Relaxed crystal structures

BiCuP2Se6 (P-31c), relaxed in r2SCAN+D4:
{"group": "P-31c", "cell": {"a": 6.544, "c": 13.383}, "sites": [["Bi", "2c", "1/3", "2/3", 0.25], ["Cu", "2a", 0, 0, 0.25], ["P", "4f", "1/3", "2/3", 0.6654], ["Se", "12i", 0.0302, 0.3271, 0.621]]}

BiHgO2I (P21/m), relaxed in r2SCAN+D4:
{"group": "P2_1/m", "cell": {"a": 7.579, "b": 4.298, "c": 7.245, "beta": 93.95}, "sites": [["Bi", "2e", 0.3905, 0.25, 0.1518], ["Hg", "2e", 0.913, 0.25, 0.1604], ["I", "2e", 0.7626, 0.25, 0.484], ["O", "2e", 0.1422, 0.25, -0.0077], ["O", "2e", 0.5858, 0.25, 0.9483]]}

LuBiO2Se (P21/m), relaxed in r2SCAN+D4:
{"group": "P2_1/m", "cell": {"a": 7.617, "b": 3.931, "c": 6.416, "beta": 105.33}, "sites": [["Bi", "2e", 0.4084, 0.25, 0.1932], ["Lu", "2e", 0.9248, 0.25, 0.1812], ["Se", "2e", 0.795, 0.25, 0.5555], ["O", "2e", 0.1242, 0.25, -0.0198], ["O", "2e", 0.6261, 0.25, 0.9997]]}

BiHgO2Br (C2/c), relaxed in r2SCAN+D4:
{"group": "C2/c", "cell": {"a": 6.082, "b": 12.292, "c": 5.605, "beta": 84.68}, "sites": [["Bi", "4e", 0, 0.0934, 0.25], ["Hg", "4e", 0, 0.4408, 0.25], ["Br", "4e", 0, 0.7062, 0.25], ["O", "8f", 0.1895, 0.0335, 0.9051]]}

BiHgO2I (C2/c), relaxed in r2SCAN+D4:
{"group": "C2/c", "cell": {"a": 6.21, "b": 13.267, "c": 5.641, "beta": 83.13}, "sites": [["Bi", "4e", 0, 0.0846, 0.25], ["Hg", "4e", 0, 0.444, 0.25], ["I", "4e", 0, 0.7052, 0.25], ["O", "8f", 0.1871, 0.0332, 0.8969]]}

BiHgO2Br (Pbcn), relaxed in r2SCAN+D4:
{"group": "Pbcn", "cell": {"a": 5.889, "b": 12.396, "c": 5.562}, "sites": [["Bi", "4c", 0, 0.0937, 0.25], ["Hg", "4c", 0, 0.4346, 0.25], ["Br", "4c", 0, 0.7131, 0.25], ["O", "8d", 0.1998, 0.0306, 0.9235]]}

BiHgO2I (Pbcn), relaxed in r2SCAN+D4:
{"group": "Pbcn", "cell": {"a": 5.974, "b": 13.38, "c": 5.572}, "sites": [["Bi", "4c", 0, 0.0852, 0.25], ["Hg", "4c", 0, 0.4365, 0.25], ["I", "4c", 0, 0.7139, 0.25], ["O", "8d", 0.2005, 0.029, 0.9223]]}

LuBiTe3 (R3m), relaxed in r2SCAN+D4:
{"group": "R3m", "cell": {"a": 4.329, "c": 31.438}, "sites": [["Bi", "3a", 0, 0, 0.4], ["Lu", "3a", 0, 0, 0.6037], ["Te", "3a", 0, 0, -0.0035], ["Te", "3a", 0, 0, 0.7874], ["Te", "3a", 0, 0, 0.2206]]}
